Relaxed structures from a DFT study of 4H-SiC (P63mc) with Sb on 6.25% of the C sites (3.0×10²¹ cm⁻³); periodic array of neutral dopants, site beside 4 Si (hexagonal), at the undoped r2SCAN lattice

They can include metastable forms, forms that only their symmetry keeps from distorting, and reference structures, such as a clean host or a free molecule. Many lattices were held, and may come from another functional.

A doped cell (Si16C15Sb), relaxed in r2SCAN on the undoped crystal's lattice:
{"group": "P3m1", "cell": {"a": 6.156, "c": 10.077}, "sites": [["C", "1a", 0, 0, 0.6877], ["C", "1b", "1/3", "2/3", 0.9381], ["C", "1c", "2/3", "1/3", 0.4396], ["C", "3d", 0.0007, 0.5003, 0.6875], ["C", "3d", 0.1695, 0.3389, 0.4471], ["C", "3d", 0.3419, 0.1709, 0.929], ["C", "3d", 0.5049, 0.0098, 0.184], ["Sb", "1a", 0, 0, 0.1859], ["Si", "1a", 0, 0, 0.4996], ["Si", "1a", 0, 0, 0.9578], ["Si", "1b", "1/3", "2/3", 0.7504], ["Si", "1c", "2/3", "1/3", 0.2506], ["Si", "3d", 0.2009, 0.4018, 0.2653], ["Si", "3d", 0.339, 0.1695, 0.7456], ["Si", "3d", 0.5002, 0.0003, 0.5046], ["Si", "3d", 0.5006, 0.0012, 0.9985]]}

A doped cell (Si16C15Sb), relaxed in r2SCAN on the undoped crystal's lattice:
{"group": "P3m1", "cell": {"a": 6.156, "c": 10.077}, "sites": [["C", "1a", 0, 0, 0.1866], ["C", "1a", 0, 0, 0.6864], ["C", "1b", "1/3", "2/3", 0.9398], ["C", "3d", 0.004, 0.502, 0.7], ["C", "3d", 0.0076, 0.5038, 0.1794], ["C", "3d", 0.1628, 0.3257, 0.4338], ["C", "3d", 0.3317, 0.1659, 0.9387], ["Sb", "1c", "2/3", "1/3", 0.4432], ["Si", "1a", 0, 0, 0.0007], ["Si", "1a", 0, 0, 0.4986], ["Si", "1b", "1/3", "2/3", 0.7597], ["Si", "1c", "2/3", "1/3", 0.2138], ["Si", "3d", 0.0044, 0.5022, 0.9959], ["Si", "3d", 0.0735, 0.5368, 0.5199], ["Si", "3d", 0.1667, 0.3334, 0.2476], ["Si", "3d", 0.332, 0.166, 0.7526]]}

A doped cell (Si16C15Sb, net moment 0.7 μB), relaxed in r2SCAN on the undoped crystal's lattice:
{"group": "P3m1", "cell": {"a": 6.156, "c": 10.077}, "sites": [["C", "1a", 0, 0, 0.1872], ["C", "1a", 0, 0, 0.6865], ["C", "1b", "1/3", "2/3", 0.94], ["C", "3d", 0.0047, 0.5024, 0.6998], ["C", "3d", 0.0077, 0.5038, 0.1794], ["C", "3d", 0.1634, 0.3269, 0.4343], ["C", "3d", 0.3317, 0.1659, 0.9388], ["Sb", "1c", "2/3", "1/3", 0.4422], ["Si", "1a", 0, 0, 0.001], ["Si", "1a", 0, 0, 0.4986], ["Si", "1b", "1/3", "2/3", 0.7601], ["Si", "1c", "2/3", "1/3", 0.2133], ["Si", "3d", 0.0045, 0.5022, 0.996], ["Si", "3d", 0.0699, 0.535, 0.5189], ["Si", "3d", 0.1669, 0.3337, 0.248], ["Si", "3d", 0.3319, 0.166, 0.7526]]}
